Relaxed crystal structures

CaSnO3 (R3c), relaxed in r2SCAN:
{"group": "R3c", "cell": {"a": 5.61, "c": 13.911}, "sites": [["Ca", "6a", 0, 0, 0.281], ["Sn", "6a", 0, 0, 0.0107], ["O", "18b", 0.0796, 0.3465, 0.0847]]}

SrGeO3 (P63/mmc), relaxed in r2SCAN:
{"group": "P6_3/mmc", "cell": {"a": 5.451, "c": 9.113}, "sites": [["Sr", "2a", 0, 0, 0], ["Sr", "2c", "1/3", "2/3", 0.25], ["Ge", "4f", "1/3", "2/3", 0.6125], ["O", "6g", 0.5, 0, 0], ["O", "6h", 0.8199, 0.6398, 0.25]]}

MgSnO3 (Pna21), relaxed in r2SCAN:
{"group": "Pna2_1", "cell": {"a": 5.393, "b": 5.27, "c": 7.621}, "sites": [["Mg", "4a", 0.0325, 0.4976, 0.275], ["Sn", "4a", 0.0275, -0.0022, -0.0005], ["O", "4a", 0.4092, 0.6374, 0.2382], ["O", "4a", 0.1158, 0.6455, 0.5421], ["O", "4a", 0.7579, 0.2968, 0.3945]]}

MgGeO3 (Pnma), relaxed in r2SCAN:
{"group": "Pnma", "cell": {"a": 5.13, "b": 7.228, "c": 4.943}, "sites": [["Mg", "4c", 0.0597, 0.25, 0.4842], ["Ge", "4a", 0, 0, 0], ["O", "4c", 0.4479, 0.25, 0.6215], ["O", "8d", 0.1945, 0.5634, 0.6885]]}

MgGeO3 (Pna21), relaxed in r2SCAN:
{"group": "Pna2_1", "cell": {"a": 5.123, "b": 4.961, "c": 7.225}, "sites": [["Mg", "4a", 0.0554, 0.4884, 0.2625], ["Ge", "4a", 0.0061, -0.0003, 0.0011], ["O", "4a", 0.446, 0.6194, 0.2463], ["O", "4a", 0.1743, 0.6777, 0.5536], ["O", "4a", 0.789, 0.3046, 0.4292]]}
